Relaxed structures: amorphous SiO2/HfO2 with an oxide layer of 75% Mo and 25% Ac

Each slab has the added oxide between SiO2 below and HfO2 above. Learned potentials melted, quenched and relaxed it. DFT then relaxed only its middle, for up to 12 steps.

A slab (Ac2Hf24Mo6O117Si24), relaxed in r2SCAN:
173
Lattice="10.5 0 0 0 10.5 0 0 0 31" pbc="T T F"
O 4.05 3.231 5.403
O 6.595 4.036 5.475
O 1.349 4.02 5.655
O 7.47 6.649 5.666
O 6.12 1.372 5.812
O 5.039 7.69 5.821
O 3.249 5.728 5.885
Si 5.555 2.891 5.987
O 6.96 9.418 6.022
Si 2.902 4.169 6.135
O 9.084 4.483 6.074
Si 7.578 5.099 6.24
Si 6.583 7.89 6.302
O 8.576 0.774 6.494
Si 0.034 3.964 6.64
Si 3.808 7.034 6.65
Si 7.029 0.372 6.748
O 2.605 8.134 6.759
O 0.008 2.388 7.027
O 0.534 10.145 6.991
Si 9.966 0.881 7.304
O 5.448 2.96 7.594
Si 1.488 8.949 7.645
O 2.979 3.756 7.726
O 0.316 5.029 7.831
O 6.995 5.216 7.775
O 6.71 7.757 7.926
O 4.504 6.445 8.024
O 0.514 7.755 8.201
O 6.599 0.377 8.373
Si 6.077 6.374 8.493
Si 4.164 3.02 8.551
O 2.411 9.719 8.731
O 9.461 0.794 8.834
Si 0.559 6.25 8.842
O 3.743 1.508 8.959
Si 7.917 0.436 9.421
O 2.04 6.204 9.508
Si 2.925 0.377 9.709
O 4.383 3.719 9.99
O 9.925 6.204 10.008
O 6.129 6.372 10.105
O 8.125 9.505 10.181
O 1.696 1.207 10.31
O 7.565 1.554 10.564
O 3.717 10.136 10.909
Si 2.392 6.423 11.078
O 0.09 9.812 11.203
O 3.592 7.493 11.334
O 10.02 1.908 11.366
Si 0.687 0.814 11.475
Si 3.967 3.989 11.537
Si 9.058 9.361 11.517
O 2.658 4.932 11.625
Si 6.275 5.915 11.65
Si 10.095 6.568 11.589
O 7.657 5.095 11.707
O 1.11 7.058 11.818
Si 8.529 1.596 11.882
O 9.096 7.807 11.994
Si 3.684 8.973 12.019
O 5.139 4.905 12.115
O 8.502 0.07 12.521
O 10.005 5.189 12.465
O 3.783 2.747 12.568
Si 8.62 4.456 12.819
O 1.343 0.9 12.925
O 8.313 2.85 12.876
O 6.301 6.992 12.852
O 5.028 9.167 12.891
O 2.463 9.103 13.1
Si 5.639 8.042 13.895
O 5.86 3.132 14.041
O 8.324 4.849 14.377
Mo 2.025 10.378 14.403
Mo 3.858 2.895 14.516
O 6.86 8.702 14.746
O 3.28 4.432 14.837
O 2.499 1.745 14.854
O 4.514 7.542 14.955
Mo 6.899 4.007 15.216
O 0.61 9.951 15.181
O 3.377 9.937 15.557
O 5.958 5.31 15.837
O 1.865 7.529 15.866
O 4.702 2.482 16.094
O 8.668 7.615 16.281
O 7.148 0.207 16.632
O 7.318 3.132 16.636
Mo 3.371 7.757 16.552
Mo 7.25 8.991 16.555
O 5.697 8.504 17.179
O 3.647 6.255 17.433
Ac 4.59 0.422 17.656
O 0.143 6.354 17.722
Ac 4.947 4.223 17.941
Mo 9.099 6.964 17.955
O 3.083 8.898 18.006
O 7.936 5.644 18.249
O 8.218 8.83 18.27
O 3.414 2.307 18.463
O 6.582 0.428 19.898
O 6.555 3.794 19.942
O 9.242 7.256 19.919
O 3.939 0.201 20.039
O 1.444 0.369 20.024
O 1.459 3.927 20.121
O 3.966 4.237 20.114
O 1.396 7.346 20.081
O 9.085 0.436 20.166
Hf 2.544 2.115 20.25
O 9.068 3.803 20.191
O 3.901 7.327 20.196
O 6.743 7.359 20.185
Hf 2.591 9.059 20.333
Hf 7.792 9.205 20.345
Hf 7.786 5.535 20.429
Hf 7.849 2.106 20.501
Hf 2.532 5.69 20.567
Hf 0.029 0.373 21.585
Hf 5.202 0.368 21.595
Hf 0.004 3.855 21.618
Hf 5.203 3.865 21.647
Hf 5.264 7.385 21.634
Hf 10.489 7.383 21.611
O 1.055 2.115 21.823
O 1.111 9.118 21.817
O 6.345 9.202 21.81
O 3.808 2.145 21.923
O 6.362 2.108 21.869
O 6.334 5.546 21.855
O 1.077 5.643 21.97
O 9.05 5.683 22.031
O 9.057 9.034 21.973
O 9.05 2.116 22.115
O 3.807 9.134 22.055
O 3.807 5.637 22.159
O 4.955 0.377 23.745
O 10.204 0.378 23.738
O 4.953 3.873 23.746
O 10.202 3.874 23.741
O 4.95 7.371 23.739
O 10.2 7.373 23.734
O 2.425 0.376 23.939
O 7.672 0.372 23.936
O 2.423 3.874 23.94
O 7.672 3.871 23.938
O 2.419 7.374 23.929
O 7.67 7.373 23.928
Hf 3.539 2.126 24.23
Hf 8.788 2.123 24.223
Hf 3.536 5.625 24.223
Hf 8.786 5.623 24.217
Hf 3.536 9.123 24.221
Hf 8.786 9.123 24.215
Hf 0.95 0.373 25.326
Hf 6.201 0.37 25.33
Hf 0.947 3.874 25.329
Hf 6.2 3.872 25.331
Hf 0.947 7.373 25.321
Hf 6.199 7.371 25.323
O 4.902 2.126 25.709
O 7.345 2.12 25.75
O 10.151 2.126 25.701
O 2.092 5.626 25.747
O 4.901 5.626 25.701
O 7.344 5.624 25.745
O 10.149 5.629 25.697
O 2.094 9.12 25.746
O 4.902 9.122 25.696
O 7.346 9.119 25.746
O 10.152 9.124 25.691
O 2.093 2.124 25.753

A slab (Ac2Hf24Mo6O117Si24), relaxed in r2SCAN:
173
Lattice="10.5 0 0 0 10.5 0 0 0 31" pbc="T T F"
O 5.556 5.339 5.451
O 2.915 6.08 5.478
O 3.831 10.454 5.49
O 4.749 7.971 5.572
O 6.627 9.704 5.594
O 1.243 9.675 5.725
O 7.293 3.114 6.003
Si 4.431 6.442 5.956
O 9.223 9.119 5.993
Si 5.069 9.499 6.03
O 1.045 4.351 6.112
O 0.517 7.113 6.11
Si 2.395 0.167 6.289
O 1.891 1.73 6.343
O 9.864 2.401 6.415
Si 6.113 4.17 6.449
Si 1.555 5.878 6.367
Si 0.204 8.68 6.502
Si 7.862 9.688 6.671
Si 0.844 2.901 6.848
O 4.822 3.277 6.922
Si 8.362 2.306 6.981
O 8.015 0.734 7.16
O 4.457 6.346 7.571
O 5.171 9.845 7.629
O 6.718 4.893 7.788
O 2.683 10.059 7.775
O 1.917 5.953 7.949
O 7.599 8.615 7.886
O 0.293 8.938 8.109
Si 4.509 2.993 8.501
O 8.348 3.036 8.451
O 0.941 3.118 8.461
Si 3.371 5.82 8.633
Si 4.021 10.445 8.611
O 3.85 1.557 8.7
Si 7.117 3.914 9.032
O 3.652 4.265 9.051
O 5.883 2.939 9.372
Si 7.952 8.539 9.476
Si 0.243 8.824 9.738
O 3.61 6.675 9.938
O 9.412 7.875 9.866
Si 0.6 2.617 9.973
O 4.055 9.676 10.016
O 7.919 10.103 9.985
O 9.639 1.939 10.213
O 6.929 7.525 10.233
O 7.457 4.875 10.283
O 1.67 1.486 10.445
O 1.692 8.493 10.388
O 10.34 10.079 10.691
Si 9.028 0.53 10.792
O 0.875 3.89 10.975
Si 6.951 6.17 11.118
Si 3.018 9.106 11.135
Si 3.932 6.445 11.492
O 5.456 5.959 11.707
Si 2.012 1.258 12.021
O 2.961 5.301 12.052
O 3.655 7.934 12.068
O 2.802 10.364 12.136
O 8.342 0.867 12.19
Si 1.927 4.078 12.202
O 2.753 2.677 12.429
O 7.938 6.267 12.422
O 0.742 1.145 13.02
O 1.084 4.479 13.552
Si 7.885 1.171 13.729
O 6.711 2.217 13.927
Mo 7.752 6.265 14.292
O 7.488 10.241 14.357
O 9.245 1.655 14.504
O 6.87 7.807 14.67
Mo 0.529 1.33 14.923
O 3.618 4.717 15.039
O 6.887 4.927 14.964
O 9.274 6.307 15.009
O 1.866 2.38 15.139
Mo 1.917 5.062 15.133
O 1.75 6.745 15.211
Si 7.174 9.21 15.55
O 0.915 10.215 15.453
Ac 5.427 2.98 15.764
O 5.942 9.58 16.503
O 8.339 8.848 16.61
O 10.314 1.891 16.738
O 1.201 4.501 16.678
O 7.579 2.116 16.985
O 4.129 1.559 17.414
O 6.121 6.93 17.49
Ac 0.198 8.788 17.506
O 4.85 4.55 17.704
Mo 8.991 1.952 17.968
O 3.339 6.777 18.216
Hf 6.564 8.761 18.279
O 9.383 0.188 18.366
Mo 4.877 6.121 18.548
O 10.301 6.669 18.479
O 2.583 10.034 18.46
O 9.599 3.629 18.569
Hf 0.697 4.971 18.608
Mo 3.808 0.678 18.88
O 5.298 10.14 19.1
O 8.22 8.6 19.472
O 8.04 1.835 19.74
O 2.266 4.686 19.782
O 5.605 7.735 19.806
O 2.668 1.812 19.939
O 5.131 1.968 20.124
O 5.043 5.127 20.201
O 0.074 8.787 20.217
O 7.913 5.233 20.337
O 10.398 1.678 20.372
O 10.362 5.15 20.474
Hf 9.118 6.954 20.493
Hf 9.21 10.413 20.468
Hf 3.8 3.463 20.594
Hf 9.042 3.457 20.745
O 7.466 10.333 21.443
O 2.297 6.941 21.644
Hf 6.302 1.545 21.694
Hf 6.049 8.592 21.719
O 2.301 10.328 21.694
Hf 1.325 1.563 21.777
Hf 1.345 5.234 21.843
Hf 6.401 5.302 21.772
O 7.584 7.221 21.801
Hf 1.299 8.647 21.842
O 7.472 3.289 21.927
O 2.373 3.398 22.028
O 5.019 3.522 22.227
O 10.279 6.966 22.211
O 5.11 10.418 22.249
O 10.258 10.415 22.246
O 10.307 3.42 22.296
O 5.108 6.896 22.304
O 0.964 1.678 23.887
O 6.214 1.678 23.885
O 0.965 5.178 23.889
O 6.215 5.179 23.887
O 0.968 8.672 23.892
O 6.216 8.675 23.888
O 3.687 1.686 24.081
O 8.937 1.677 24.079
O 3.686 5.188 24.083
O 8.938 5.181 24.083
O 3.687 8.683 24.083
O 8.939 8.677 24.082
Hf 4.802 3.436 24.369
Hf 10.052 3.429 24.37
Hf 4.805 6.935 24.371
Hf 10.056 6.929 24.375
Hf 4.803 10.434 24.369
Hf 10.053 10.428 24.37
Hf 2.217 1.684 25.471
Hf 7.465 1.677 25.47
Hf 2.217 5.184 25.475
Hf 7.467 5.178 25.472
Hf 2.22 8.682 25.476
Hf 7.468 8.677 25.472
O 0.921 3.434 25.845
O 6.171 3.432 25.843
O 6.175 6.929 25.845
O 0.921 10.434 25.845
O 6.17 10.432 25.844
O 3.363 3.436 25.895
O 8.612 3.426 25.893
O 0.926 6.929 25.85
O 3.369 6.936 25.902
O 8.617 6.929 25.9
O 3.363 10.435 25.894
O 8.612 10.428 25.894

A slab (Ac2Hf24Mo6O117Si24), relaxed in r2SCAN:
173
Lattice="10.5 0 0 0 10.5 0 0 0 30" pbc="T T F"
O 7.792 6.409 5.003
O 9.318 0.576 5.116
O 5.131 6.697 5.111
O 0.735 9.336 5.14
O 4.4 3.028 5.193
O 6.5 4.325 5.156
O 9.634 3.344 5.287
O 7.236 1.981 5.441
O 1.735 3.892 5.378
O 2.828 7.731 5.4
O 10.344 5.91 5.494
Si 6.416 5.857 5.577
Si 8.843 1.992 5.776
Si 5.953 2.95 5.758
O 9.013 8.357 5.756
Si 0.259 4.372 5.897
Si 9.833 9.723 5.853
Si 9.035 6.769 5.958
Si 2.049 9.017 5.998
Si 3.193 3.701 6.106
O 2.794 10.474 6.105
Si 3.943 6.858 6.213
O 3.531 5.275 6.587
O 3.059 2.506 7.228
O 6.294 5.914 7.207
O 9.304 1.963 7.345
O 5.747 2.725 7.347
O 4.352 7.884 7.45
Si 2.815 0.906 7.458
O 0.318 4.396 7.524
O 8.743 6.346 7.531
O 1.593 8.544 7.48
O 9.842 10.011 7.453
O 1.346 0.961 8.149
Si 10.226 0.905 8.179
O 3.918 0.04 8.343
Si 7.461 5.685 8.309
O 7.516 4.09 8.626
Si 4.316 8.981 8.673
Si 6.34 2.993 8.789
O 1.617 6.329 8.869
Si 0.76 4.95 8.969
Si 1.666 7.947 8.976
O 5.808 9.084 9.31
O 6.971 1.736 9.585
O 5.005 3.452 9.575
O 1.61 3.732 9.643
O 3.099 8.412 9.62
O 9.81 1.038 9.706
O 7.012 6.263 9.786
O 0.407 8.555 9.786
O 10.037 5.298 10.011
O 8.288 8.773 10.539
Si 6.674 9.059 10.694
Si 9.858 8.657 11.018
Si 7 1.525 11.197
Si 1.725 3.473 11.248
Si 4.788 3.655 11.156
Si 9.993 1.155 11.299
O 4.986 5.259 11.349
Si 6.277 6.276 11.276
O 5.972 7.857 11.533
O 6.513 10.497 11.463
O 0.721 2.201 11.648
O 3.297 3.185 11.621
Si 10.328 5.617 11.609
O 8.516 1.722 11.797
O 6.008 2.705 11.828
O 10.122 7.244 11.839
O 10.184 10.088 11.802
O 1.313 4.933 11.885
O 9.434 4.736 12.586
O 7.085 5.806 12.572
Hf 7.884 4.434 13.73
O 6.136 3.569 14.502
O 8.885 2.829 14.629
O 0.162 8.747 14.959
O 2.131 0.304 15.07
O 8.448 5.162 15.493
O 2.748 8.001 15.493
O 0.866 3.644 15.624
O 8.381 0.052 15.652
O 7.968 7.807 15.696
O 3.961 2.397 16.003
Mo 5.156 3.671 15.984
O 4.406 5.25 15.969
Mo 9.19 9.12 15.989
Mo 1.77 9.387 15.958
Mo 9.696 3.529 16.076
Ac 4.675 7.482 17.044
O 0.219 9.991 17.113
O 9.788 2.184 17.18
Ac 1.858 1.965 17.253
Hf 8.356 6.385 17.256
O 6.175 3.51 17.432
O 2.793 9.755 17.486
O 9.682 4.806 17.581
O 9.202 8.282 17.738
O 6.538 6.062 17.848
O 2.724 4.242 18.018
O 6.193 9.291 17.994
O 7.519 0.895 19.038
O 1.204 0.433 19.308
O 8.732 6.309 19.267
O 4.1 8.078 19.272
Hf 10.09 9.576 19.291
O 0.98 3.112 19.433
Hf 6.139 4.385 19.407
O 4.367 5.543 19.392
O 1.164 8.352 19.381
O 4.488 3.065 19.49
O 8.053 3.577 19.526
O 1.198 5.594 19.534
O 4.683 0.169 19.59
Mo 6.538 10.016 19.551
Mo 2.783 4.533 19.74
Hf 9.858 4.59 19.739
Hf 2.848 9.684 19.72
O 8.107 9.005 19.842
O 9.656 0.739 20.652
O 6.436 6.024 20.753
Hf 0.956 1.777 20.913
Hf 8.042 2.028 20.884
Hf 4.615 7.08 20.907
Hf 8.123 7.244 20.929
Hf 4.624 1.755 20.989
Hf 1.068 7.092 20.995
O 2.8 0.787 21.149
O 6.429 0.75 21.243
O 2.864 5.965 21.207
O 6.165 8.566 21.238
O 6.255 3.302 21.322
O 2.726 3.364 21.28
O 9.849 5.933 21.338
O 9.971 8.523 21.292
O 9.81 3.213 21.395
O 2.804 8.535 21.421
O 1.062 2.167 23.034
O 4.559 2.168 23.034
O 8.06 2.169 23.036
O 1.062 7.419 23.026
O 4.563 7.42 23.026
O 8.064 7.42 23.028
O 1.062 4.694 23.224
O 4.559 4.694 23.221
O 8.061 4.696 23.224
O 1.062 9.946 23.224
O 4.567 9.947 23.223
O 8.065 9.948 23.22
Hf 2.81 3.577 23.516
Hf 6.31 3.58 23.513
Hf 9.81 3.579 23.515
Hf 2.814 8.831 23.507
Hf 6.315 8.831 23.507
Hf 9.812 8.831 23.509
Hf 1.063 0.914 24.618
Hf 4.565 0.914 24.617
Hf 8.064 0.915 24.617
Hf 1.063 6.167 24.611
Hf 4.561 6.167 24.609
Hf 8.062 6.167 24.611
O 2.81 2.207 24.992
O 6.307 2.212 24.99
O 9.814 2.21 24.99
O 2.813 5.017 25.041
O 6.31 5.022 25.035
O 9.811 5.019 25.039
O 2.811 7.46 24.979
O 6.312 7.463 24.981
O 9.815 7.46 24.983
O 2.815 10.265 25.037
O 6.317 10.268 25.039
O 9.81 10.266 25.042

A slab (Ac2Hf24Mo6O117Si24), relaxed in r2SCAN:
173
Lattice="10.5 0 0 0 10.5 0 0 0 31" pbc="T T F"
O 3.676 7.601 5.462
O 3.082 10.198 5.596
O 5.307 5.463 5.677
O 2.122 2.226 5.758
O 2.661 4.949 5.752
O 0.123 4.007 5.954
O 5.762 9.239 5.969
Si 3.829 6.07 6.059
Si 4.127 9.036 6.141
O 0.396 0.261 6.187
O 7.866 4.524 6.211
O 7.292 7.121 6.202
Si 1.979 0.696 6.334
O 8.884 2.026 6.312
Si 1.704 3.715 6.315
O 8.358 9.813 6.266
Si 9.169 3.607 6.636
Si 6.698 5.622 6.558
Si 7.172 8.71 6.635
Si 9.377 0.523 6.764
O 3.804 6.419 7.642
O 4.008 9.13 7.758
O 2.336 0.606 7.929
O 1.901 3.538 7.918
O 6.119 5.39 8.11
O 9.402 3.874 8.221
O 7.287 8.563 8.269
O 9.405 0.626 8.391
O 8.967 6.445 8.505
Si 4.685 5.792 8.833
Si 3.455 10.267 8.753
Si 9.754 5.168 9.126
O 0.86 5.498 9.178
Si 8.414 7.812 9.179
O 4.608 0.813 9.276
Si 2.05 4.32 9.309
O 3.637 4.662 9.42
O 9.492 8.926 9.617
Si 8.977 10.477 9.75
O 7.401 0.287 9.76
O 2.691 9.632 10.019
O 4.814 6.749 10.126
Si 5.874 0.458 10.272
O 1.711 3.35 10.578
O 9.252 4.97 10.639
O 7.574 7.552 10.561
O 5.609 9.483 10.911
O 9.741 0.653 10.99
O 5.959 1.732 11.222
Si 6.674 8.424 11.592
Si 2.604 9.396 11.607
Si 4.378 6.87 11.711
O 3.163 7.923 11.921
O 8.069 3.193 12.08
Si 9.165 4.38 12.137
O 1.048 9.506 12.115
Si 1.47 3.073 12.154
Si 0.08 0.289 12.314
O 3.91 5.476 12.342
O 3.404 0.11 12.387
O 5.727 7.417 12.426
Si 6.68 2.452 12.473
O 7.651 9.305 12.526
O 1.156 1.507 12.577
O 0.153 3.884 12.593
O 5.541 3.497 12.888
O 2.851 3.218 13.011
O 8.728 5.486 13.236
Si 4.166 4.22 13.346
O 7.092 1.252 13.492
O 9.557 0.229 13.559
Si 7.959 10.398 13.678
Mo 3.017 0.829 14.11
O 9.844 8.159 14.461
O 4.465 1.47 14.742
O 7.327 3.834 14.869
O 4.242 4.512 14.887
O 6.775 6.594 14.945
O 2.842 9.832 14.86
Mo 7.999 5.444 14.995
O 7.56 9.797 15.123
O 1.72 1.623 15.366
O 1.745 7.37 15.605
O 9.637 5.995 15.906
Mo 0.147 7.811 15.921
O 1.712 4.624 16.264
O 0.403 9.705 16.514
O 5.006 9.137 16.574
Ac 5.449 3.661 16.654
Mo 6.58 9.819 16.718
Mo 1.44 0.631 16.915
O 7.564 5.054 17.028
O 6.47 1.006 17.169
O 2.9 0.106 17.609
O 3.728 5.623 17.653
O 10.228 7.468 17.799
O 7.417 8.742 17.833
O 3.296 3.068 17.937
Mo 2.213 4.671 17.863
Hf 9.203 5.574 17.965
O 0.63 1.595 18.129
O 0.16 4.246 18.183
Ac 3.73 7.91 18.718
O 1.68 6.184 19.155
O 5.718 6.754 19.492
O 8.64 4.178 19.634
O 8.756 6.715 19.61
O 1.684 9.111 19.627
O 5.533 9.387 19.629
O 5.468 1.602 19.743
O 8.754 1.65 19.696
O 5.493 4.08 19.653
Hf 10.403 2.884 19.797
O 8.969 9.28 19.823
O 1.924 3.727 19.866
Hf 0.043 7.992 19.865
Hf 3.836 2.844 19.973
Hf 7.127 8.118 19.984
Hf 7.101 2.708 20.228
O 0.364 1.216 20.984
O 3.348 1.198 20.953
O 3.57 6.481 21.048
Hf 5.394 5.561 21.133
Hf 5.326 0.083 21.185
Hf 8.958 0.204 21.217
Hf 1.919 5.379 21.16
Hf 8.815 5.455 21.3
O 0.179 6.543 21.308
Hf 1.899 10.323 21.255
O 7.145 6.634 21.549
O 7.145 1.283 21.605
O 10.467 3.982 21.582
O 3.725 4.009 21.66
O 7.142 4.067 21.726
O 0.113 9.239 21.718
O 3.67 9.324 21.717
O 7.114 9.306 21.666
O 1.883 5.19 23.347
O 5.385 5.193 23.349
O 1.881 10.438 23.342
O 5.381 10.441 23.337
O 8.872 10.44 23.339
O 8.874 5.191 23.35
O 1.885 2.661 23.535
O 5.382 2.664 23.541
O 8.88 2.664 23.538
O 1.884 7.911 23.538
O 5.387 7.91 23.541
O 8.883 7.91 23.538
Hf 0.133 3.778 23.827
Hf 3.634 3.777 23.829
Hf 7.131 3.781 23.832
Hf 0.132 9.026 23.824
Hf 3.636 9.025 23.822
Hf 7.133 9.027 23.822
Hf 1.883 1.188 24.925
Hf 5.381 1.187 24.925
Hf 8.879 1.19 24.924
Hf 1.884 6.441 24.93
Hf 5.385 6.44 24.935
Hf 8.882 6.441 24.934
O 0.134 2.334 25.348
O 0.134 5.144 25.302
O 3.634 5.143 25.304
O 7.13 5.144 25.312
O 0.126 10.393 25.295
O 3.635 10.391 25.295
O 7.128 10.394 25.296
O 3.63 2.333 25.355
O 7.131 2.336 25.355
O 0.134 7.586 25.353
O 3.634 7.585 25.352
O 7.136 7.589 25.357

A slab (Ac2Hf24Mo6O117Si24), relaxed in r2SCAN:
173
Lattice="10.5 0 0 0 10.5 0 0 0 31" pbc="T T F"
O 2.317 4.683 5.384
O 10.159 4.002 5.546
O 4.77 3.497 5.577
O 4.715 6.122 5.654
O 7.372 3.883 5.936
Si 3.841 4.795 5.976
O 1.594 2.268 6.157
Si 1.159 3.825 6.172
O 6.919 7.622 6.188
O 6.469 1.469 6.409
O 2.811 0.039 6.53
Si 6.066 3.047 6.46
Si 8.874 3.632 6.498
O 8.157 9.908 6.531
Si 5.41 7.195 6.664
O 4.389 8.449 6.732
O 8.982 2.022 6.791
O 9.612 7.793 6.944
Si 7.846 0.887 7.087
Si 8.081 8.376 7.072
Si 2.26 1.358 7.306
Si 3.17 9.232 7.423
O 3.602 4.779 7.575
O 1.856 8.238 7.59
O 1.033 4.197 7.759
O 8.996 4.578 7.82
O 5.712 3.369 8.032
O 3.384 2.216 8.119
Si 0.318 7.854 8.065
O 5.585 6.609 8.179
O 1.217 0.791 8.409
Si 4.162 3.597 8.518
O 7.567 8.204 8.631
O 7.768 0.681 8.672
Si 10.361 4.846 8.673
O 0.245 6.421 8.839
O 3.718 9.927 8.8
O 10.392 9.069 9.042
Si 6.775 6.873 9.258
Si 0.519 10.456 9.578
O 7.881 5.763 9.716
Si 8.308 1.354 10.079
O 4.147 3.918 10.063
O 9.889 0.933 10.198
O 7.981 2.95 10.237
O 9.987 4.422 10.166
Si 3.345 9.986 10.417
O 1.734 9.921 10.491
O 5.827 6.889 10.575
Si 8.344 4.497 10.696
O 2.098 5.427 10.908
O 3.759 0.824 11.246
Si 3.188 4.368 11.286
O 3.915 8.713 11.272
O 7.633 0.71 11.417
O 6.826 4.797 11.793
Si 5.668 5.931 11.863
O 2.672 3.072 12.082
Ac 0.516 6.681 12.086
O 9.071 4.82 12.253
O 4.292 5.123 12.292
O 0.054 9 12.327
Si 2.98 1.54 12.525
O 1.538 0.828 12.734
Si 4.18 8.18 12.789
Si 7.97 1.004 12.975
O 5.525 7.164 12.963
Si 0.355 10.303 13.171
O 7.776 2.623 13.31
O 2.908 7.32 13.29
O 9.487 0.682 13.386
Mo 7.926 4.429 13.697
O 4.586 9.396 13.736
O 6.907 0.219 13.869
O 3.885 1.51 13.862
O 7.918 6.462 13.945
O 1.215 5.289 14.014
O 6.324 4.729 14.413
Hf 3.146 5.575 14.491
O 0.911 9.776 14.631
Si 5.76 9.952 14.697
O 3.638 3.722 15.005
O 8.998 4.334 15.122
Mo 6.527 6.782 15.171
O 6.546 8.62 15.304
O 4.744 6.538 15.45
O 0.025 7.388 15.527
Mo 4.243 2.132 15.709
O 5.089 0.378 15.805
Hf 0.373 5.205 15.906
Mo 0.551 8.947 16.224
O 2.285 5.934 16.295
O 5.68 2.828 16.411
O 0.822 3.43 16.491
O 7.195 6.185 16.626
O 0.326 0.401 16.84
O 3.043 1.84 16.988
O 2.055 8.552 16.97
O 7.796 0.387 17.28
O 9.692 8.876 17.493
Ac 7.823 3.704 17.608
O 9.843 5.427 17.666
Hf 1.134 2.1 17.908
Hf 3.189 6.883 17.899
Mo 9.26 0.176 18.114
O 4.512 8.304 18.132
O 9.531 2.09 18.151
O 4.334 5.373 18.357
O 5.811 0.314 19.105
O 1.662 6.672 19.273
O 0.794 0.618 19.355
O 1.21 3.639 19.392
Hf 10.427 5.386 19.549
O 6.321 3.401 19.645
O 6.362 6.863 19.709
O 8.915 10.107 19.785
O 8.81 4.234 19.887
Hf 5.28 8.683 19.894
O 3.637 2.324 20.047
Hf 5.256 5.1 20.049
Mo 5.016 1.22 20.372
O 9.458 6.869 20.483
O 3.835 7.612 20.675
O 4.249 10.312 21.033
Hf 10.489 0.303 21.094
Hf 7.798 3.183 21.248
Hf 2.236 3.508 21.158
O 3.756 4.812 21.219
Hf 2.028 7.19 21.239
O 9.065 1.741 21.343
Hf 7.681 7.006 21.253
O 1.103 5.276 21.582
O 6.589 8.65 21.572
O 0.984 8.845 21.63
O 1.234 1.81 21.748
O 6.181 1.818 21.672
O 6.748 5.2 21.684
O 2.448 0.012 23.355
O 7.699 0.005 23.363
O 2.446 3.514 23.359
O 7.697 3.511 23.362
O 2.441 7.021 23.357
O 7.693 7.01 23.361
O 10.422 0.013 23.55
O 5.173 0.012 23.555
O 5.173 3.512 23.556
O 10.421 3.514 23.551
O 5.168 7.012 23.553
O 10.417 7.015 23.55
Hf 1.038 1.763 23.84
Hf 6.288 1.761 23.849
Hf 1.035 5.266 23.841
Hf 6.285 5.264 23.847
Hf 1.037 8.764 23.839
Hf 6.287 8.762 23.846
Hf 3.701 0.011 24.94
Hf 8.956 0.009 24.942
Hf 3.701 3.511 24.943
Hf 8.953 3.511 24.944
Hf 3.698 7.014 24.941
Hf 8.951 7.012 24.943
O 2.409 1.765 25.312
O 7.662 1.764 25.318
O 2.406 5.268 25.312
O 7.659 5.264 25.317
O 2.408 8.768 25.313
O 7.659 8.761 25.319
O 4.85 1.761 25.369
O 10.102 1.761 25.363
O 4.846 5.263 25.369
O 10.1 5.263 25.366
O 4.849 8.76 25.369
O 10.101 8.762 25.366
